Relaxed crystal structures

MgB12C2 (Imma), relaxed in r2SCANh:
{"group": "Imma", "cell": {"a": 5.594, "b": 9.785, "c": 7.904}, "sites": [["Mg", "4e", 0, 0.25, 0.1378], ["B", "8h", 0, 0.0937, 0.6815], ["B", "8h", 0, 0.167, 0.4794], ["B", "16j", 0.1614, 0.064, 0.3397], ["B", "16j", 0.2395, 0.085, 0.948], ["C", "8h", 0, 0.1622, 0.8709]]}
